Relaxed structures: Cd3Pt on amorphous HfSiO4

The learned potential PET-MAD made the oxide and the electrode by melting and quenching. DFT then relaxed the atoms toward forces of 0.1 eV/Å.

A periodic stack of oxide and electrode (Cd46Hf19O76Pt15Si19), relaxed in r2SCAN:
175
Lattice="10.5 0 0 0 10.5 0 0 0 27.6367" pbc="T T T"
O 2.326 8.912 0.337
Si 10.407 1.403 0.357
O 7.367 7.146 0.478
Hf 9.374 8.267 0.535
O 5.294 8.925 0.881
O 9.97 6.525 1.028
O 6 4.649 1.339
O 4.053 6.401 1.276
Hf 5.951 0.554 1.492
Si 6.599 8.17 1.478
O 7.641 9.451 1.522
O 3.768 0.598 1.707
O 3.397 3.79 1.683
O 10.459 1.255 1.944
Si 4.449 4.991 1.92
Hf 1.825 10.088 1.944
O 8.872 4.349 1.999
O 10.349 9.237 1.988
Si 9.774 5.649 2.382
O 7.712 1.372 2.515
O 5.488 2.226 2.598
Hf 7.237 3.425 2.585
Hf 3.55 2.207 2.897
O 6.447 7.543 2.944
O 0.67 5.421 3.126
O 2.537 8.7 3.091
Hf 9.088 0.076 3.191
O 8.915 6.629 3.39
O 4.538 5.105 3.531
O 1.935 0.862 3.605
Si 7.718 7.525 4.005
O 8.21 9.035 4.194
O 7.028 4.232 4.288
Si 2.658 8.308 4.657
O 9.521 0.827 4.916
O 3.803 1.827 4.867
O 3.899 7.277 4.913
Si 4.032 5.657 4.975
Si 2.59 0.794 5.147
O 9.909 4.107 5.119
Hf 0.799 5.656 5.109
O 1.295 7.617 5.175
O 7.195 6.742 5.309
O 2.624 4.978 5.357
O 2.981 9.726 5.44
Si 6.798 5.184 5.582
O 5.223 5.185 5.987
O 1.578 1.261 6.299
Si 9.369 4.351 6.622
Hf 10.158 1.255 6.724
O 7.749 4.616 6.747
O 10.232 5.702 6.972
Cd 7.521 9.578 7.267
O 9.662 3.018 7.494
Cd 1.64 9.119 7.957
Cd 4.927 9.494 8.001
Cd 9.214 7.395 8.47
Cd 4.216 4.302 8.635
Pt 9.731 10.13 8.748
Cd 3.526 7.106 8.923
Cd 6.58 6.205 9.046
Cd 7.6 1.376 9.372
Cd 4.679 1.554 9.573
Cd 1.527 1.313 9.731
Cd 1.746 5.131 9.857
Cd 8.977 3.999 10.073
Pt 3.319 9.718 10.212
Pt 6.273 3.67 10.387
Cd 0.674 8.537 10.637
Cd 5.297 7.924 11.14
Cd 9.76 0.826 11.315
Pt 0.613 3.319 11.509
Cd 8.095 8.822 11.467
Cd 7.476 5.844 11.875
Pt 2.681 7.13 11.875
Cd 3.209 2.34 12.004
Cd 4.471 5.125 12.012
Cd 10.486 6.001 11.996
Cd 5.124 0.119 12.225
Pt 7.628 0.701 12.924
Cd 2.476 9.721 12.873
Cd 6.097 2.978 13.062
Pt 1.009 1.513 13.462
Cd 9.119 3.001 13.588
Cd 1.864 4.532 13.704
Pt 8.857 7.233 13.8
Cd 9.677 9.916 14.199
Cd 4.089 7.13 14.324
Cd 6.746 8.832 14.338
Cd 1.104 7.509 14.401
Pt 4.367 4.335 14.799
Cd 6.844 5.549 15.004
Pt 4.369 9.874 15.052
Cd 3.241 1.876 15.237
Cd 6.456 1.242 15.414
Cd 10.037 5.346 15.54
Pt 1.575 10.127 15.457
Cd 0.039 1.801 16.079
Pt 8.248 3.35 16.182
Pt 2.047 4.104 16.459
Pt 8.223 7.572 16.462
Pt 2.812 8.039 16.705
Cd 5.569 8.405 17.146
Cd 4.235 5.79 17.202
Cd 5.703 3.374 17.257
Cd 0.058 8.761 17.263
Cd 7.797 5.416 18.053
Cd 1.439 6.204 18.113
Cd 2.526 10.405 18.059
Cd 10.401 3.775 18.254
Cd 5.416 0.677 18.387
Cd 7.978 9.525 18.375
Cd 8.272 1.803 18.517
Cd 3.113 2.612 18.469
O 6.46 5.941 20.091
O 7.349 8.707 20.583
Si 7.07 7.145 20.947
O 4.833 10.215 20.88
O 3.034 5.748 21.384
O 5.674 3.539 21.514
Hf 4.971 5.451 21.62
O 8.413 6.622 21.716
O 2.274 9.807 21.766
Si 3.659 0.099 21.886
O 8.389 3.011 21.915
O 0.494 6.411 21.99
O 5.798 7.367 21.991
O 9.966 8.839 22.079
Hf 6.341 9.583 22.087
Si 6.803 2.693 22.234
O 6.955 1.008 22.279
O 3.395 1.645 22.273
O 1.402 3.912 22.323
Si 1.772 5.476 22.351
Si 9.706 7.278 22.376
O 0.312 1.283 22.863
Hf 0.833 9.806 23.078
O 4.451 9.914 23.285
Hf 8.998 1.963 23.448
Hf 2.017 2.439 23.443
O 4.799 5.328 23.555
O 7.33 8.78 23.707
O 6.899 2.946 23.87
O 2.059 5.851 23.933
O 9.5 7.276 24.062
O 1.478 8.489 24.446
O 2.405 0.49 24.568
O 9.889 3.123 24.733
Si 8.049 7.826 24.76
Si 3.984 10.47 24.76
O 2.838 3.432 24.89
O 10.321 10.395 25.038
O 7.998 1.003 25.126
O 4.946 1.146 25.184
Hf 3.799 5.148 25.176
O 7.522 6.488 25.42
Hf 0.846 6.705 25.378
Hf 6.351 2.387 25.744
O 3.731 9.335 25.896
Si 8.934 10.422 25.858
O 8.325 8.898 26.046
O 10.238 5.255 26.129
Si 9.565 3.809 26.179
O 5.336 4.065 26.167
Hf 1.625 9.698 26.189
O 5.076 6.577 26.324
O 2.541 6.487 26.378
O 7.94 3.861 26.47
O 0.229 8.228 26.684
Hf 6.657 5.515 26.915
O 10.181 2.841 27.336
O 9.274 0.315 27.402
O 1.314 0.726 27.516
Hf 3.855 7.696 27.482
O 6.387 1.452 27.557

A periodic stack of oxide and electrode (Cd46Hf19O76Pt15Si19), relaxed in r2SCAN:
175
Lattice="10.5 0 0 0 10.5 0 0 0 27.4064" pbc="T T T"
O 2.675 0.063 0.208
O 5.285 0.967 0.251
O 8.966 1.202 0.274
O 1.481 4.52 0.275
O 3.914 5.479 0.341
O 1.835 7.719 0.252
O 3.549 2.803 0.762
O 7.634 9.013 0.801
Si 2.924 4.35 0.919
Hf 5.817 9.584 0.86
Hf 1.28 9.535 1.069
Hf 8.706 7.492 1.373
Si 9.702 1.714 1.613
O 9.915 3.304 1.554
O 6.119 3.953 1.827
O 0.568 0.888 1.939
Hf 5.195 2.281 1.904
O 9.738 5.726 1.859
O 7.071 6.495 1.968
O 6.439 0.666 2.43
O 10.135 8.676 2.397
O 4.789 8.842 2.387
O 2.942 4.478 2.527
Si 6.62 5.188 2.794
O 8.829 1.536 2.977
O 2.49 9.985 3.008
Hf 9.798 4.402 3.407
Si 7.606 0.615 3.554
O 7.868 4.564 3.6
Si 3.809 9.151 3.582
O 4.481 2.205 3.74
O 8.093 9.582 3.777
O 1.2 2.994 3.913
Si 2.131 4.389 3.901
O 5.422 5.535 3.856
Si 9.627 9.036 3.932
Hf 1.398 0.927 3.987
O 0.993 5.532 3.968
O 3.216 7.862 4.374
O 10.474 10.25 4.573
O 4.538 10.071 4.728
O 9.648 7.681 4.773
O 7.143 1.323 4.921
O 3.228 4.473 5.075
Si 4.734 5.116 5.256
Hf 5.434 2.07 5.447
O 9.733 4.613 5.505
O 2.367 0.601 5.65
O 5.588 3.952 5.987
Hf 10.438 6.369 6.014
Si 3.242 7.464 5.962
Si 3.71 10.354 6.143
O 4.495 6.44 6.181
O 1.848 6.846 6.423
O 3.542 8.867 6.79
O 4.652 0.925 6.885
Cd 8.792 4.027 7.582
Cd 9.702 9.447 7.731
Pt 9.139 6.768 8.292
Cd 6.61 5.733 8.752
Cd 7.097 8.627 8.767
Cd 1.498 2.737 8.94
Cd 9.362 1.562 8.994
Cd 1.043 7.816 9.135
Pt 1.334 0.038 9.255
Cd 3.731 9.187 9.377
Cd 6.798 2.861 9.639
Cd 4.4 4.432 9.835
Cd 0.071 5.207 10.069
Pt 5.525 7.594 10.696
Cd 3.318 1.467 10.865
Cd 9.697 9.812 11.029
Cd 5.953 10.385 11.056
Cd 8.194 6.817 11.237
Pt 2.196 4.027 11.253
Cd 2.944 6.617 11.287
Pt 8.155 1.421 11.521
Pt 0.316 7.445 11.802
Cd 0.149 2.442 11.958
Cd 2.03 9.515 11.993
Cd 7.886 3.93 12.411
Cd 5.348 5.664 12.814
Pt 4.114 0.264 13.214
Cd 6.405 8.479 13.214
Cd 0.315 5.264 13.33
Cd 3.392 3.097 13.467
Pt 3.788 7.97 13.494
Cd 6.457 1.629 13.638
Cd 9.289 8.508 13.821
Pt 7.896 6.051 13.993
Cd 9.27 1.033 14.163
Pt 0.711 2.981 14.702
Cd 1.914 0.567 14.824
Cd 1.386 7.921 14.756
Cd 3.52 6.021 15.398
Cd 5.989 4.341 15.46
Pt 4.61 1.834 15.608
Pt 5.968 7.303 15.745
Cd 8.949 4.173 15.782
Cd 4.311 9.487 15.8
Cd 7.307 9.732 15.787
Pt 0.932 5.444 16.105
Pt 10.163 9.752 16.158
Pt 7.327 1.965 16.482
Cd 8.625 7.013 16.53
Cd 2.657 3.3 16.765
Cd 10.215 1.907 17.062
Cd 0.652 7.659 17.715
Cd 1.931 10.367 17.691
Cd 5.048 0.957 18.128
Cd 8.465 0.085 18.381
Cd 6.689 3.753 18.442
Cd 2.694 5.721 18.393
Cd 5.791 6.446 18.404
Cd 3.735 8.476 18.709
Cd 8.69 7.746 19.355
Cd 6.305 9.215 19.621
O 0.616 1.499 20.392
O 0.822 9.23 20.384
O 0.086 4.149 20.906
O 8.099 5.107 21.117
O 10.149 6.817 21.139
Si 0.458 0.094 21.185
O 5.184 3.169 21.222
Si 0.855 2.808 21.38
O 2.459 3.075 21.375
Si 9.626 5.323 21.543
O 9.441 10.249 21.729
Hf 6.288 4.71 21.846
Si 3.891 2.667 22.039
Hf 0.872 8.132 22.133
O 3.892 1.067 22.302
O 5.004 6.121 22.261
O 2.908 8.445 22.303
O 1.363 10.339 22.551
O 0.218 2.205 22.752
O 1.652 6.364 23.024
O 9.775 5.252 23.174
O 4.018 3.489 23.446
Hf 3.673 6.954 23.384
O 7.13 0.598 23.489
Hf 8.766 9.934 23.51
Hf 3.29 10.171 23.492
O 6.94 4.386 23.648
O 7.565 8.339 23.598
Si 0.701 5.354 23.929
O 10.354 8.499 23.928
O 1.461 3.974 23.95
O 4.868 8.603 23.973
Hf 0.902 2.164 24.603
Si 6.354 8.317 24.664
O 2.251 0.645 24.918
Si 6.45 0.679 24.937
O 4.83 0.814 24.929
O 9.606 0.728 24.951
Si 3.749 3.968 24.962
O 3.57 5.607 24.992
O 2.467 8.006 25.085
O 0.465 5.87 25.446
O 6.243 6.852 25.367
Hf 6.69 4.884 25.495
O 6.708 9.663 25.612
O 2.677 2.979 25.706
O 7.341 1.791 25.777
O 5.114 3.704 25.818
Hf 0.502 7.97 25.832
O 10.06 2.891 26.014
Si 8.937 1.674 26.129
Hf 3.61 1.35 26.547
O 8.175 4.574 26.666
Hf 3.467 7.102 26.704
O 0.102 9.54 26.942
O 9.549 6.993 27.062
O 4.756 8.449 27.058
Hf 10.045 4.911 27.353

A periodic stack of oxide and electrode (Cd46Hf19O76Pt15Si19), relaxed in r2SCAN:
175
Lattice="10.5 0 0 0 10.5 0 0 0 27.2384" pbc="T T T"
O 5.056 9.431 0.083
Hf 0.729 2.072 0.248
O 9.309 1.815 0.513
O 2.857 5.295 0.493
Hf 9.645 6.186 0.576
O 0.632 7.563 0.73
Si 1.579 8.862 0.801
O 7.544 9.675 0.981
O 4.979 7.025 1.272
Si 4.573 8.591 1.4
O 8.252 7.049 1.503
O 0.78 10.125 1.536
O 2.969 8.618 1.643
O 1.689 2.373 1.97
O 7.176 2.768 1.964
O 10.178 4.875 1.986
O 4.279 3.41 2.115
Hf 3.897 5.623 2.051
Si 5.843 3.345 2.686
Hf 7.65 8.549 2.684
O 5.456 9.111 2.653
Si 3.047 2.377 2.764
O 3.833 0.997 2.902
O 5.939 4.966 2.956
Si 0.113 10.109 3.075
O 9.499 8.965 3.193
O 9.887 1.023 3.39
O 2.763 6.214 3.514
Si 9.979 4.934 3.572
Hf 8.111 1.708 3.812
O 7.176 0 3.857
O 8.39 4.777 3.918
O 5.908 2.452 4.026
Hf 5.092 0.085 4.11
O 7.05 7.13 4.082
O 1.333 9.854 4.106
O 2.795 3.104 4.194
Si 6.974 5.556 4.217
O 0.173 6.27 4.185
O 0.174 3.668 4.346
Si 1.702 6.379 4.74
O 3.845 9.251 4.79
Si 1.567 3.559 5.183
Si 2.31 9.272 5.263
O 6.335 4.818 5.501
O 1.869 7.732 5.588
O 7.912 2.129 5.695
O 1.931 5.072 5.715
O 4.901 1.085 5.919
Hf 6.003 2.957 6.164
O 1.539 2.511 6.385
O 2.228 10.233 6.569
Hf 3.175 1.516 6.955
O 4.198 3.304 6.95
Cd 9.033 1.426 7.718
Cd 9.028 7.612 7.788
Cd 3.267 4.877 8.186
Cd 9.394 4.873 8.308
Cd 6.257 8.453 8.33
Cd 0.586 9.764 8.671
Cd 6.932 3.474 8.996
Cd 3.706 9.811 9.066
Cd 6.141 0.795 9.157
Cd 1.018 6.613 9.437
Pt 8.48 9.803 9.361
Cd 4.032 7.031 9.826
Cd 3.582 2.186 9.915
Cd 0.439 3.123 10.144
Cd 6.875 6.271 10.079
Pt 1.975 8.78 10.823
Pt 2.617 4.687 10.857
Pt 8.486 4.318 11.05
Cd 8.54 1.463 11.082
Cd 9.831 8.535 11.552
Cd 1.024 0.587 11.756
Pt 5.627 1.653 11.771
Cd 7.05 9.534 11.759
Cd 5.229 4.526 12.136
Pt 5.369 7.336 12.141
Cd 0.279 5.419 12.204
Cd 3.963 9.86 12.399
Cd 2.952 2.691 12.734
Cd 2.689 6.835 12.75
Pt 10.374 2.758 12.921
Cd 7.841 6.333 12.997
Cd 7.618 2.973 13.393
Pt 10.231 7.322 14.091
Cd 1.576 9.282 14.235
Cd 9.525 0.621 14.339
Cd 6.034 0.253 14.369
Pt 7.936 8.889 14.376
Pt 5.146 2.821 14.5
Pt 3.334 0.79 14.81
Cd 5.646 7.295 14.864
Cd 9.74 4.604 14.986
Cd 1.43 2.836 15.125
Pt 6.974 4.864 15.304
Cd 1.738 6.471 15.681
Cd 4.12 4.853 15.813
Cd 3.963 9.111 16.209
Cd 8.614 6.908 16.317
Pt 9.903 9.335 16.358
Cd 1.473 0.453 16.937
Cd 6.34 2.815 17
Pt 3.299 2.476 17.1
Cd 7.1 9.42 17.088
Cd 8.945 1.154 17.611
Pt 3.695 6.845 17.575
Cd 6.432 5.884 17.857
Cd 1.349 8.264 18.029
Cd 5.011 0.577 18.148
Cd 0.689 3.112 18.138
Cd 3.165 4.492 18.829
Cd 8.408 3.808 19.018
Cd 4.713 6.712 20.011
O 0.292 8.037 20.441
O 1.022 5.101 20.451
O 5.698 9.666 20.921
Si 0.385 6.492 20.996
O 8.416 9.316 20.979
O 2.989 10.49 21.002
O 6.742 7.219 21.327
O 0.33 10.47 21.321
O 1.641 2.337 21.443
O 9.375 6.168 21.395
Si 6.98 8.806 21.538
Si 9.968 9.094 21.463
O 5.758 4.625 21.569
Hf 7.609 5.311 21.588
Si 1.707 0.744 21.697
Si 4.216 9.625 21.653
O 3.845 8.049 21.798
Hf 1.264 4.134 22.325
O 1.325 6.595 22.363
O 3.099 4.831 22.531
O 8.298 3.738 22.78
O 9.899 8.48 22.961
O 7.845 0.968 23.08
O 4.404 10.298 23.111
Hf 4.836 4.111 23.207
O 6.797 9.032 23.182
O 1.866 0.625 23.38
O 10.2 2.112 23.378
Hf 3.236 6.929 23.406
Si 8.578 2.303 23.484
O 5.697 2.396 23.531
O 10.453 5.051 23.723
O 7.599 6.018 23.84
O 4.989 5.993 23.941
Hf 6.091 0.568 24.004
O 1.912 8.481 23.964
Hf 0.341 7.163 24.145
O 1.839 3.162 24.188
Si 1.03 1.765 24.256
Hf 6.3 7.499 24.396
O 4.379 8.278 24.695
Hf 8.827 4.843 24.858
O 2.088 6.132 24.919
Hf 3.052 9.796 24.947
O 8.31 2.766 25.064
O 4.275 0.968 25.339
O 4.204 3.791 25.263
O 0.851 1.102 25.682
O 9.687 6.543 25.705
O 6.889 0.252 25.844
Hf 2.33 4.465 26.031
O 6.962 8.133 26.079
Si 4.319 2.389 26.155
O 0.521 3.867 26.626
O 2.107 9.37 26.599
O 2.877 2.526 26.891
O 8.268 4.617 26.871
Si 6.669 9.526 26.902
O 5.697 2.524 26.97
Hf 7.718 2.698 27.1

A periodic stack of oxide and electrode (Cd46Hf19O76Pt15Si19), relaxed in r2SCAN:
175
Lattice="10.5 0 0 0 10.5 0 0 0 26.9935" pbc="T T T"
Hf 3.581 5.077 0.067
O 8.903 2.08 0.276
Hf 4.744 1.774 0.432
O 2.794 9.842 0.421
Si 10.364 1.517 0.629
O 9.664 6.628 0.645
O 6.363 2.841 0.761
O 10.213 10.352 0.786
O 1.526 4.521 1.136
Si 7.879 2.904 1.233
O 8.417 4.387 1.407
O 6.5 7.325 1.535
O 5.796 0.355 1.616
Hf 0.79 6.336 1.576
O 3.326 1.953 1.755
O 8.928 8.594 1.928
Si 2.681 9.243 1.907
O 1.116 8.514 2.043
O 0.371 2.042 2.08
O 3.783 4.979 2.116
O 3.786 8.111 2.168
Si 10.222 9.477 2.222
Hf 8.186 6.202 2.262
Hf 2.265 3.293 2.538
O 7.956 1.876 2.65
Si 6.491 0.997 2.903
O 2.65 10.343 3.076
O 9.992 6.076 3.21
Hf 5.412 8.114 3.38
O 10.242 10.374 3.534
O 7.206 5.007 3.558
O 5.577 2.022 3.694
Si 3.636 5.371 3.715
O 2.014 5.803 3.786
O 7.408 7.543 3.862
O 6.879 10.216 3.868
Hf 9.848 1.921 4.037
O 0.812 3.393 3.985
O 4.688 6.47 4.203
O 3.617 3.849 4.311
O 4.47 9.322 4.621
Si 3.109 10.202 4.65
O 9.046 3.755 4.933
Hf 0.328 5.065 4.854
Si 7.62 4.629 5.044
O 3.267 1.163 5.348
Si 8.131 7.617 5.306
O 1.885 9.392 5.345
O 9.652 8.131 5.356
O 8.707 0.521 5.516
Hf 5.003 2.486 5.546
Si 7.198 10.404 5.494
O 0.54 1.404 5.559
O 8.182 6.037 5.813
Hf 0.072 9.876 5.848
O 6.468 3.887 5.876
O 7.22 8.818 6.047
O 6.139 0.873 6.207
O 1.113 4.293 6.477
Hf 1.889 2.458 6.798
O 3.758 3.016 7.055
Cd 5.968 8.104 8.146
Cd 3.159 7.122 8.306
Cd 1.981 10.034 8.287
Cd 6.361 5.157 8.366
Cd 0.016 7.899 8.384
Cd 0.693 5.116 8.651
Cd 9.819 0.4 9.016
Cd 6.694 0.549 9.099
Cd 3.924 1.429 9.286
Cd 3.598 4.372 9.262
Pt 1.228 2.385 9.374
Cd 8.852 3.43 9.684
Pt 8.174 8.793 9.677
Pt 4.044 9.21 9.883
Pt 6.03 3.064 10.078
Cd 9.246 6.303 10.547
Cd 5.98 7.479 10.933
Cd 2.057 7.363 11.106
Pt 10.479 9.145 11.198
Cd 1.595 4.342 11.451
Cd 2.322 0.171 11.552
Cd 10.197 1.368 11.841
Cd 5.722 0.057 12.106
Cd 4.184 2.913 12.051
Cd 6.836 4.957 12.067
Cd 7.543 2.209 12.157
Pt 9.592 4.152 12.507
Cd 8.175 8.488 12.467
Pt 4.01 8.569 12.598
Cd 4.107 5.803 12.812
Pt 0.001 6.865 12.919
Pt 1.803 2.235 13.368
Cd 0.077 9.679 13.937
Pt 7.84 0.186 13.964
Cd 3.469 0.14 14.462
Cd 8.422 5.927 14.488
Cd 2.294 7.648 14.461
Cd 5.739 7.738 14.598
Cd 9.46 2.312 14.725
Cd 0.859 4.736 14.661
Pt 5.935 4.998 14.812
Cd 6.208 2.273 14.934
Cd 3.605 3.616 15.009
Pt 10.437 7.2 15.822
Pt 5.918 10.186 15.765
Cd 1.454 1.824 16.059
Cd 8.723 9.462 16.225
Pt 1.36 9.53 16.378
Cd 7.574 4.139 16.832
Cd 4.685 5.632 17.189
Pt 2.304 4.298 17.334
Cd 3.745 10.345 17.45
Cd 10.234 4.965 17.636
Cd 2.052 7.086 17.575
Cd 5.968 8.234 17.703
Cd 9.311 2.009 17.803
Cd 8.464 7.073 17.84
Cd 6.52 1.124 18.033
Cd 4.066 2.672 18.555
Cd 1.107 0.414 18.719
Cd 1.002 3.243 19.53
O 10.247 7.624 20.164
O 8.033 9.173 20.543
O 6.391 0.741 20.689
O 4.486 2.605 20.903
Si 9.453 8.732 21.109
Si 6.853 9.872 21.433
Si 0.303 6.822 21.526
O 5.625 8.807 21.51
Si 5.857 2.037 21.553
O 1.508 2.79 21.644
O 0.235 5.246 21.6
O 10.393 9.893 21.654
O 7.057 3.075 21.844
O 1.546 7.615 22.119
O 2.75 0.136 22.403
O 9.434 7.54 22.366
Hf 3.172 2.066 22.453
O 4.371 6.816 22.783
O 3.056 4.448 22.876
Si 5.427 8.035 22.933
O 7.411 10.213 22.9
O 5.251 1.552 23.017
Hf 1.343 9.485 22.984
Hf 0.976 4.123 23.123
O 6.835 7.408 23.39
Si 4.126 5.417 23.573
Hf 7.177 3.688 23.72
O 5.491 4.66 23.911
O 8.572 5.035 24.006
O 4.98 9.167 24.026
O 10.283 2.821 24.103
O 2.219 2.426 24.229
Hf 8.524 6.947 24.203
O 0.69 0.223 24.408
O 0.885 5.841 24.366
Hf 6.484 0.373 24.561
O 2.221 8.306 24.695
Si 0.819 1.776 24.797
O 7.193 2.157 24.879
O 3.399 5.915 25.004
Si 1.931 6.75 25.159
O 9.787 8.156 25.209
Hf 3.754 9.32 25.73
O 4.746 0.565 25.772
O 7.575 9.955 25.947
O 7.461 7.212 26.115
O 0.864 1.857 26.426
O 3.832 3.321 26.485
O 4.927 8.077 26.542
O 1.976 6.702 26.801
Hf 8.799 8.707 26.769
O 5.475 5.57 26.863
Si 6.07 7.035 26.975

A periodic stack of oxide and electrode (Cd46Hf19O76Pt15Si19), relaxed in r2SCAN:
175
Lattice="10.5 0 0 0 10.5 0 0 0 28.1232" pbc="T T T"
O 4.029 1.192 0.007
Hf 8.197 6.907 0.02
O 1.729 9.944 0.288
O 10.26 3.373 0.414
O 4.451 8.613 0.526
O 9.471 0.505 0.859
O 6.716 5.698 0.914
Si 5.704 4.455 1.102
O 4.138 5.015 1.206
O 9.243 6.297 1.719
O 7.634 8.232 1.652
Hf 10.037 2.152 1.887
Si 1.711 9.962 1.907
Hf 7.721 10.201 1.913
Hf 0.67 6.606 1.955
O 2.865 6.919 2.058
Si 4.681 9.065 2.162
O 1.613 4.765 2.329
O 5.79 10.226 2.331
O 1.241 0.987 2.399
O 8.058 2.188 2.394
Si 3.101 5.352 2.443
O 0.695 8.715 2.368
O 3.209 9.695 2.436
O 6.058 3.896 2.57
O 5.257 7.716 2.959
Hf 7.337 6.653 3.106
Si 7.341 3.28 3.385
O 8.978 10.149 3.444
O 8.304 4.593 3.716
O 10.442 2.83 3.779
O 3.802 5.131 3.885
O 0.359 6.591 4.005
Hf 10.086 8.734 4.24
O 8.441 7.633 4.281
Hf 1.604 1.757 4.409
O 3.566 1.872 4.387
O 1.348 10.159 4.55
O 6.708 2.531 4.66
Hf 10.296 4.757 4.72
O 6.248 6.253 4.816
O 3.99 9.139 4.794
Hf 4.548 7.229 4.967
O 1.756 3.912 5.096
Si 3.15 4.678 5.391
Hf 5.045 2.11 5.622
O 3.067 6.182 5.971
O 4.211 3.796 6.214
O 10.378 9.175 6.234
Si 1.194 10.122 6.194
O 1.108 1.254 6.361
Si 4.065 9.515 6.368
O 4.814 0.416 6.652
Cd 7.299 5.989 6.748
O 4.871 8.167 6.825
O 2.52 9.564 6.949
Pt 9.74 5.015 7.172
Cd 7.676 3.235 7.896
Cd 1.528 6.302 7.918
Cd 0.14 2.622 8.006
Cd 9.326 7.694 7.98
Cd 6.665 0.791 8.579
Cd 6.211 7.825 8.773
Pt 7.544 5.541 9.451
Cd 9.219 10.175 9.658
Cd 1.766 0.105 10.046
Cd 4.88 5.151 10.029
Pt 0.594 8.11 9.96
Cd 10.15 4.937 10.197
Cd 3.805 8.504 10.38
Pt 2.36 6.122 10.505
Pt 10.409 2.055 10.608
Cd 2.413 3.365 10.567
Cd 4.725 1.344 10.677
Pt 6.421 9.657 10.762
Cd 8.647 7.662 11.175
Cd 7.97 1.284 11.8
Cd 7.25 4.501 11.94
Pt 4.589 3.451 12.342
Cd 5.994 7.445 12.283
Cd 1.471 8.131 12.495
Cd 0.186 0.379 12.73
Cd 0.352 3.573 12.857
Cd 3.023 1.3 13.135
Cd 2.95 5.508 13.131
Cd 5.646 10.388 13.31
Cd 9.651 6.357 13.482
Pt 6.705 2.548 13.863
Pt 5.538 5.448 14.091
Cd 3.972 8.06 14.531
Pt 1.774 9.852 14.653
Cd 9.183 2.081 14.831
Pt 1.441 6.972 15.018
Cd 9.658 9.328 15.023
Pt 1.48 2.258 15.216
Cd 4.347 2.974 15.188
Cd 7.116 7.517 15.15
Pt 10.416 4.571 15.41
Cd 7.68 4.548 15.559
Pt 4.14 0.116 15.792
Cd 6.907 0.487 15.804
Cd 2.422 4.717 16.363
Cd 4.987 5.953 16.79
Cd 9.993 6.822 16.94
Cd 2.441 8.467 17.167
Pt 8.191 8.953 17.236
Cd 2.058 0.821 17.487
Cd 5.471 8.865 17.482
Cd 10.402 2.82 17.58
Cd 4.999 1.666 17.951
Cd 8.293 0.916 18.403
Cd 7.454 6.589 18.424
Cd 0.063 9.449 18.518
Cd 7.495 3.731 18.602
Cd 4.619 4.209 19.21
Cd 2.722 6.378 19.227
O 10.097 10.061 20.915
O 8.106 8.053 21.285
O 5.354 6.5 21.357
O 1.936 1.929 21.646
Si 9.413 8.862 21.793
Hf 0.163 1.218 21.992
O 3.814 3.763 22.121
O 9.557 2.817 22.209
O 0.045 7.787 22.184
O 7.961 5.018 22.258
Hf 7.031 6.731 22.371
Hf 3.951 5.686 22.459
Si 3.09 2.426 22.675
O 2.277 6.611 22.72
O 0.051 5.189 22.8
Si 9.239 4.25 22.888
O 4.189 1.281 22.966
Si 0.715 6.644 23.105
O 8.98 9.772 23.118
O 6.355 9.755 23.489
O 0.697 0.638 23.736
O 5.386 6.342 23.891
O 7.809 7.605 24.029
Si 7.759 9.196 24.013
O 7.017 2.121 24.085
O 2.401 2.758 24.14
Hf 5.498 0.854 24.319
O 8.856 3.998 24.488
O 3.655 4.868 24.697
O 0.536 6.976 24.669
Si 7.457 3.279 25.12
Si 0.981 0.469 25.292
O 6.34 4.451 25.344
Si 5.106 5.487 25.261
Si 2.58 3.791 25.369
O 7.873 9.822 25.574
O 2.54 0.427 25.681
O 1.132 4.333 25.764
O 0.32 9.545 25.822
O 5.202 1.985 25.906
O 5.24 9.848 26.096
O 0.014 1.443 26.222
O 8.132 2.863 26.529
Hf 0.611 7.556 26.499
O 2.661 8.102 26.625
Hf 9.915 3.863 26.669
O 4.697 6.08 26.699
Si 6.652 9.37 26.709
O 3.25 3.354 26.785
O 9.443 5.814 26.955
O 6.835 7.821 26.98
Hf 9.366 10.408 27.103
Hf 3.386 10.047 27.229
Si 4.526 2.451 27.267
O 9.571 8.412 27.619
O 7.334 10.29 27.875
Hf 3.466 6.916 28.024
O 5.613 3.34 28.096
O 1.419 6.513 28.104
